Relaxed structures: W3Ba on amorphous Al2O3

The learned potential PET-MAD made the oxide and the electrode by melting and quenching. DFT then relaxed the atoms toward forces of 0.1 eV/Å.

A periodic stack of oxide and electrode (Al58Ba11O87W33), relaxed in r2SCAN:
189
Lattice="10.5 0 0 0 10.5 0 0 0 27.5928" pbc="T T T"
O 6.086 3.942 0.227
O 8.915 4.757 0.206
Al 2.672 6.309 0.178
O 2.487 4.563 0.312
Al 0.155 0.917 0.49
Al 5.55 2.26 0.47
O 6.36 6.423 0.471
O 3.797 1.826 0.576
Al 3.356 0.054 0.82
Al 2.454 2.973 0.837
O 1.51 10.241 0.824
O 0.89 6.554 1.069
Al 5.529 7.956 1.139
Al 0.947 8.368 1.082
Al 7.349 5.097 1.211
O 9.546 8.612 1.318
Al 10.037 5.55 1.399
O 3.892 7.08 1.47
O 4.784 9.753 1.574
O 10.049 1.574 2.041
O 5.986 1.701 2.105
O 8.557 6.29 2.184
O 2.157 2.763 2.577
O 0.064 4.49 2.688
O 6.461 7.997 2.675
Al 8.321 8.333 2.728
O 1.785 8.387 2.748
O 7.89 10.148 2.719
Al 6.091 10.437 2.677
O 7.137 4.351 2.833
Al 0.416 2.799 3.072
Al 3.108 7.154 3.09
Al 6.275 2.9 3.38
Al 9.073 0.863 3.472
O 2.511 5.547 3.479
Al 2.961 3.857 3.798
Al 8.035 5.748 3.877
O 7.57 1.907 4.149
Al 0.682 5.373 4.243
Al 0.964 8.836 4.247
O 5.557 9.924 4.249
O 4.606 3.19 4.264
O 10.023 9.914 4.284
O 8.416 7.561 4.351
Al 5.874 7.886 4.433
O 10.245 2.008 4.489
O 4.051 7.667 4.564
O 6.4 6.035 4.732
O 1.487 3.832 4.889
O 9.427 5.135 4.874
O 0.775 7.113 4.857
O 2.008 9.519 5.481
Al 7.485 1.976 5.919
Al 0.78 2.472 5.977
O 6.641 8.554 6.017
Al 5.712 10.143 5.972
Al 4.434 2.706 6.113
Al 3.245 8.39 6.096
Al 9.805 10.232 6.071
Al 6.469 5.036 6.227
Al 8.166 7.667 6.164
O 5.768 1.454 6.261
O 2.779 2.002 6.335
O 7.671 3.671 6.356
O 8.321 0.563 6.475
O 0.525 0.798 6.742
Al 9.249 4.75 6.655
Al 0.628 7.273 6.676
O 9.712 8.525 6.675
O 5.037 4.22 6.819
O 4.316 9.568 6.844
O 7.777 6.085 6.949
Al 2.262 0.346 7.131
O 10.273 3.337 7.157
O 2.276 7.449 7.207
O 10.393 5.916 7.403
Ba 9.356 1.279 9.104
Ba 1.092 4.641 9.364
Ba 5.943 5.11 9.671
Ba 4.719 9.913 9.707
Ba 1.045 8.486 10.435
W 7.943 8.165 10.825
W 6.002 2.225 11.795
W 8.747 3.008 12.129
W 3.459 2.814 12.19
W 8.782 5.67 12.237
W 7.348 10.263 12.183
W 6.073 7.377 12.27
W 9.871 0.375 12.589
W 0.871 3.022 12.559
W 2.164 0.379 12.653
W 3.576 5.492 12.681
W 6.49 4.612 13.061
W 3.482 8.139 13.072
W 8.966 8.12 13.11
W 4.814 0.424 13.201
W 0.764 6.205 13.196
W 7.361 1.847 14.009
W 0.818 9.286 14.115
W 4.742 3.196 14.357
W 6.146 8.864 14.428
W 9.268 4.183 14.469
W 1.923 4.261 14.498
W 10.358 1.754 14.673
W 7.46 6.382 14.727
W 2.665 1.498 14.791
W 4.74 6.022 14.848
W 2.26 7.215 15.056
W 8.518 9.879 15.073
W 10.015 6.841 15.266
W 3.716 9.572 15.349
W 6.935 3.894 15.753
W 5.773 0.698 15.872
W 8.185 1.567 16.389
Ba 4.042 3 17.631
Ba 0.538 10.083 17.625
Ba 7.028 7.576 17.733
Ba 9.818 4.134 17.973
Ba 2.819 6.895 18.449
Ba 6.626 0.642 19.773
O 0.973 5.513 20.147
O 3.424 8.928 20.219
O 0.93 0.015 20.426
O 6.392 7.963 20.396
O 0.039 2.812 20.492
Al 6.919 4.54 20.557
O 8.875 0.031 20.825
Al 10.224 1.178 21.008
O 5.95 3.117 20.953
O 4.197 6.376 21.05
Al 4.745 8.095 21.047
O 9.274 7.564 21.208
Al 2.084 9.493 21.189
Al 0.863 4.114 21.27
Al 0.298 6.662 21.292
Al 7.483 7.272 21.59
O 1.541 7.825 21.894
Al 9.154 9.229 21.946
O 2.444 3.78 22.039
Al 3.697 5.127 22.115
O 7.064 5.71 22.309
O 5.039 9.283 22.373
O 6.857 0.995 22.506
O 0.115 5.285 22.511
Al 5.759 2.519 22.629
O 2.297 10.391 22.729
O 7.654 8.662 22.756
O 9.952 1.466 22.85
O 4.304 1.515 23.211
O 4.664 4.04 23.166
O 10.226 9.464 23.305
Al 6.62 9.949 23.411
Al 8.276 1.705 23.514
Al 3.092 2.784 23.512
O 7.251 3.196 23.496
Al 3.964 10.156 23.5
O 3.161 6.046 23.586
Al 2.169 7.485 23.554
Al 0.831 0.444 23.727
Al 7.158 4.912 23.904
Al 10.376 5.563 24.231
O 1.632 1.954 24.319
O 3.104 8.692 24.425
O 0.64 7.153 24.451
O 7.925 0.346 24.655
O 5.409 10.006 24.707
Al 4.09 5.125 24.816
O 8.683 5.304 24.76
Al 10.261 8.685 24.907
O 3.112 3.675 25.13
O 5.91 5.204 25.154
O 0.967 9.967 25.373
O 0.38 4.401 25.505
O 8.745 2.619 25.71
Al 1.544 3.077 25.725
Al 2.455 9.176 25.994
Al 9.188 4.213 26.134
O 9.113 8.26 26.065
Al 8.02 1.16 26.219
O 3.956 6.029 26.425
Al 5.57 10.071 26.438
O 3.801 10.034 26.763
O 6.326 1.17 26.877
Al 5.547 5.413 26.894
O 2.028 7.969 27.175
O 9.124 0.301 27.319
O 1.153 2.258 27.316
Al 8.529 9.059 27.45
O 6.654 9.003 27.454

A periodic stack of oxide and electrode (Al58Ba11O87W33), relaxed in r2SCAN:
189
Lattice="10.5 0 0 0 10.5 0 0 0 27.1735" pbc="T T T"
O 4.741 2.182 0.039
O 4.134 5.099 0.045
O 6.969 3.756 0.111
O 10.434 7.231 0.146
O 5.973 10.135 0.154
Al 5.946 8.454 0.43
Al 5.306 3.835 0.476
O 0.714 1.437 0.616
O 7.727 8.004 0.721
Al 0.808 3.21 0.819
Al 5.875 1.077 1.029
Al 2.654 5.056 1.054
Al 8.07 3.229 1.323
O 0.791 9.349 1.284
O 4.659 8.101 1.535
O 7.617 1.472 1.574
O 9.829 3.702 1.693
O 2.366 3.443 1.766
Al 0.574 7.662 1.929
O 1.921 6.345 2.015
Al 1.072 0.388 2.1
O 4.959 3.999 2.266
Al 7.973 7.563 2.429
O 4.976 1.309 2.559
O 9.514 6.66 2.582
O 7.675 4.356 2.655
Al 8.383 0.384 2.791
Al 3.657 2.665 2.788
O 2.568 0.832 2.93
O 6.457 6.752 2.887
Al 9.346 4.897 3.038
O 10.136 0.61 3.097
Al 6.133 4.992 3.204
Al 4.908 7.648 3.17
O 8.003 9.148 3.265
Al 4.099 0.168 3.609
Al 2.202 6.437 3.777
O 1.206 7.948 3.83
O 3.937 6.453 4.093
O 4.792 9.11 4.193
O 8.073 1.149 4.332
O 3.439 3.285 4.464
O 1.475 5.121 4.681
O 9.154 4.64 4.776
Al 9.875 1.004 4.901
O 6.159 5.146 4.939
O 0.363 2.464 5.023
Al 8.193 8.877 5.103
O 4.274 0.937 5.168
Al 1.827 3.351 5.429
O 8.127 7.208 5.403
Al 0.76 8.718 5.434
O 9.746 9.699 5.39
Al 7.782 5.532 5.601
Al 7.397 1.115 5.947
Al 4.494 2.681 5.873
Al 4.588 5.827 5.968
Al 5.274 9.05 6.011
O 6.947 9.836 6.021
O 1.766 9.992 6.086
Al 9.573 3.494 6.163
O 6.168 2.201 6.442
Al 1.25 5.778 6.355
Al 3.117 0.484 6.459
O 9.011 1.742 6.525
O 5.218 7.389 6.478
O 0.676 7.39 6.574
O 2.818 2.277 6.704
O 2.94 5.853 6.8
O 0.593 4.207 6.893
O 4.895 4.212 6.862
O 8.031 4.404 6.987
O 4.279 9.883 7.232
Al 6.463 3.554 7.736
Ba 2.773 8.014 8.406
Ba 10.416 0.609 8.947
Ba 3.087 3.949 8.985
Ba 5.908 10.086 9.448
Ba 8.759 5.695 9.73
W 6.37 2.917 10.522
W 3.439 1.425 11.459
W 8.579 1.405 11.515
W 3.53 6.637 11.57
W 2.019 9.525 12.113
W 0.738 1.412 12.2
W 0.959 6.62 12.233
W 6.047 6.204 12.344
W 9.976 9.26 12.272
W 5.972 1.232 12.434
W 4.776 3.765 12.389
W 10.146 3.843 12.523
W 2.207 3.981 12.504
W 4.545 8.962 12.526
W 7.547 3.901 12.554
W 7.44 9.407 12.585
W 8.847 6.641 13.105
W 3.394 1.268 13.872
W 8.636 1.351 13.966
W 3.486 6.459 13.969
W 0.963 7.789 14.429
W 6.358 7.803 14.437
W 0.786 0.039 14.486
W 0.717 2.641 14.738
W 6.124 2.658 14.719
W 5.885 0.007 14.823
W 3.212 3.865 14.813
W 0.739 5.292 14.761
W 6.113 5.258 14.757
W 3.486 9.152 14.757
W 8.864 9.155 14.787
W 8.698 4.009 14.948
W 8.761 6.579 15.529
Ba 3.648 1.25 17.204
Ba 8.277 1.469 17.219
Ba 3.898 6.155 17.223
Ba 0.553 8.563 17.514
Ba 0.123 4.393 18.163
Ba 6.96 8.264 18.187
O 4.085 7.584 19.801
O 5.659 10.169 19.928
O 9.108 2.975 20.049
O 2.283 5.044 20.04
O 1.375 7.785 20.081
Al 2.706 6.693 20.469
O 6.293 2.628 20.624
Al 4.412 9.12 20.593
O 1.145 2.306 20.66
Al 9.142 6.612 20.69
O 2.851 10.137 20.666
Al 7.764 3.726 20.8
O 7.607 5.534 20.841
Al 6.482 0.833 20.94
O 8.505 8.27 20.902
O 0.031 10.443 20.862
Al 1.318 9.232 20.978
Al 9.927 1.761 21.073
O 3.536 2.563 21.073
O 8.214 0.726 21.151
Al 2.111 3.741 21.151
Al 2.42 1.207 21.336
Al 4.992 3.324 21.638
Al 9.018 9.725 21.627
O 4.999 5.05 21.671
Al 6.574 5.473 22.297
O 2.672 6.701 22.299
O 4.731 8.646 22.271
O 5.756 0.633 22.547
O 9.905 6.384 22.481
O 7.474 3.832 22.631
O 1.067 8.767 22.666
O 10.02 2.376 22.813
O 1.822 0.85 22.96
O 2.019 3.761 22.958
Al 1.031 7.025 22.957
Al 4.207 7.104 23.203
O 9.348 9.974 23.38
O 4.908 3.117 23.456
O 6.104 6.696 23.464
Al 5.129 9.735 23.687
Al 8.647 3.025 23.758
Al 0.63 10.135 23.801
Al 5.898 1.737 23.941
Al 1.168 2.297 23.881
Al 3.426 3.951 24.09
Al 9.49 5.933 24.213
O 7.636 1.621 24.429
O 6.804 9.307 24.416
O 3.864 5.654 24.472
O 3.954 8.485 24.539
O 0.695 6.402 24.615
O 9.252 4.317 24.709
Al 8.261 10.398 24.733
O 4.779 0.676 24.804
Al 6.835 7.566 24.797
O 0.376 1.11 24.997
O 2.703 2.672 25.13
O 8.517 7.173 25.192
O 1.053 9.183 25.275
Al 2.719 8.913 25.766
Al 3.66 1.388 25.985
Al 4.195 6.421 26.041
O 5.729 7.311 26.19
O 9.186 9.858 26.202
Al 1.082 6.362 26.317
O 2.688 0.026 26.521
Al 0.626 0.094 26.488
O 2.659 7.238 26.471
Al 9.055 8.136 26.68
O 1.317 4.741 27.05

A periodic stack of oxide and electrode (Al58Ba11O87W33), relaxed in r2SCAN:
189
Lattice="10.5 0 0 0 10.5 0 0 0 27.6043" pbc="T T T"
O 5.445 7.524 0.227
O 4.794 10.474 0.219
O 7.214 1.64 0.346
Al 3.58 1.33 0.423
Al 8.974 5.244 0.369
Al 1.762 5.376 0.357
Al 4.197 8.794 0.443
O 4.554 2.763 0.561
Al 6.537 0.056 0.67
Al 9.484 9.538 0.67
O 0.854 9.399 0.847
O 9.767 0.869 0.926
O 8.32 3.647 0.866
O 7.964 6.479 0.895
O 0.108 4.963 0.952
O 1.903 7.033 0.97
Al 6.29 3.221 1.103
Al 1.037 0.552 1.389
Al 6.41 6.561 1.542
Al 8.67 2.11 1.726
O 5.603 4.93 1.679
O 2.558 1.395 1.911
O 2.319 4.44 1.882
O 3.56 8.924 2.083
O 8.987 9.074 2.277
O 6.29 9.851 2.322
Al 0.643 4.172 2.493
Al 3.981 4.763 2.471
Al 2.472 7.558 2.545
O 7.027 2.32 2.684
O 10.155 2.68 2.722
O 3.77 6.435 3.074
O 6.518 7.406 3.135
O 0.588 0.123 3.202
Al 4.716 9.65 3.249
Al 3.266 2.056 3.426
Al 7.569 9.011 3.407
Al 10.307 9.043 3.479
O 4.547 0.845 3.637
O 4.182 3.531 3.666
O 1.197 7.919 3.747
Al 6.249 1.498 4.075
Al 0.322 1.642 4.054
O 0.664 4.824 4.096
Al 5.092 6.996 4.198
O 1.863 2.413 4.436
O 7.318 0.111 4.585
O 4.641 8.61 4.621
O 8.955 8.583 4.576
O 8.333 4.69 4.972
O 5.473 5.518 5.054
O 9.85 1.353 5.409
Al 9.932 5.016 5.361
O 5.734 2.265 5.518
Al 1.934 4.187 5.486
Al 1.256 7.395 5.524
Al 4.949 3.823 5.653
O 2.222 5.98 5.812
Al 7.081 5.393 5.874
Al 8.397 0.521 5.984
O 10.13 6.685 6.015
Al 8.82 7.936 6.235
O 3.358 3.597 6.324
O 0.319 3.837 6.436
O 7.373 7.011 6.462
O 1.184 8.803 6.54
O 8.211 1.976 7.041
O 6.292 4.258 7.025
O 8.989 9.608 6.986
Ba 3.394 0.975 7.066
Al 10.045 2.312 7.168
O 0.737 1.003 7.569
Al 0.276 9.706 7.795
Al 6.835 2.753 7.984
Ba 1.251 5.957 8.341
Ba 5.584 6.561 8.472
W 8.302 10.255 9.583
W 0.531 1.187 9.739
W 5.771 1.15 9.988
W 8.659 2.322 10.179
W 3.308 2.551 10.326
W 8.689 7.807 10.524
W 0.83 9.071 10.508
W 3.321 10.395 10.472
W 0.793 3.627 10.654
W 6.185 3.7 10.738
W 8.861 4.987 10.733
W 6.084 9.059 10.778
W 3.337 7.771 11.051
W 3.588 4.998 11.271
W 1.043 6.265 11.571
W 6.791 6.2 11.847
W 9.452 10.325 11.818
W 6.981 0.959 12.216
W 1.736 1.074 12.155
W 9.721 2.377 12.431
W 4.519 2.329 12.685
W 9.634 7.645 12.771
W 4.407 10.132 12.828
W 7.299 3.571 12.949
W 1.968 8.852 12.888
W 7.159 8.851 12.936
W 2.001 3.682 12.956
W 9.729 4.984 13.017
W 4.783 7.466 13.098
W 4.92 4.788 13.512
W 2.354 6.247 13.729
W 2.963 1.173 14.391
W 3.118 3.863 15.079
Ba 10.214 10.186 15.062
Ba 6.354 1.103 15.445
Ba 7.29 6.502 15.403
Ba 3.495 8.318 16.075
Ba 0.051 4.199 16.262
Ba 4.464 3.478 17.792
O 9.411 5.057 18.915
Ba 0.882 10.495 19.156
Al 9.892 6.371 20.03
Ba 6.063 10.424 19.951
Al 9.789 3.767 20.087
O 0.47 7.792 20.227
O 10.418 2.115 20.274
O 4.022 3.219 20.435
O 0.319 5.007 20.9
O 8.51 7.181 20.916
O 8.635 10.447 20.92
O 2.591 0.556 21.06
O 6.34 5.287 21.101
O 8.422 3.221 21.252
Al 9.191 1.557 21.444
Al 2.94 2.224 21.385
Al 4.811 4.434 21.426
Al 8.85 8.841 21.62
O 3.433 5.533 21.8
Al 1.112 7.979 21.836
Al 1.685 4.975 21.999
Al 7.037 6.767 22.007
O 2.768 8.546 22.073
Al 7.287 4.161 22.188
O 1.881 3.27 22.34
O 5.072 10.008 22.364
Al 3.354 10.313 22.508
O 5.389 7.308 22.622
O 10.354 8.955 22.635
O 5.743 3.445 22.711
Al 3.655 7.084 22.655
O 7.512 8.499 22.721
O 1.204 6.495 22.807
O 3.712 1.768 22.985
O 9.342 1.511 23.236
O 7.712 5.542 23.227
Al 5.935 8.888 23.37
Al 5.248 2.155 23.86
Al 2.626 2.994 24.059
O 10.08 4.465 24.168
O 6.516 1.059 24.287
O 3.016 10.234 24.343
Al 10.117 2.718 24.388
O 2.239 4.737 24.36
O 3.196 7.222 24.372
Al 10.147 8.774 24.39
Al 8.199 0.827 24.526
Al 0.71 5.839 24.476
O 9.829 7.033 24.585
O 1.245 1.994 24.706
Al 8.566 5.751 24.785
O 8.684 9.639 24.946
O 4.17 2.905 25.122
O 5.337 8.595 25.087
Al 3.544 8.761 25.124
Al 1.748 0.437 25.47
Al 3.067 5.805 25.537
O 0.898 9.363 25.472
O 8.885 2.123 25.59
O 7.442 7.04 25.622
O 4.842 5.649 25.718
Al 5.763 7.068 26.068
O 1.383 6.411 26.165
O 8.734 4.776 26.277
Al 8.288 8.428 26.28
Al 4.622 3.904 26.582
Al 7.95 3.134 26.707
O 3.028 8.557 26.774
O 6.344 3.771 26.855
O 3.021 4.666 26.966
O 2.159 0.916 27.1
Al 1.173 8.137 27.14
O 9.799 8.136 27.111
O 7.734 9.534 27.513
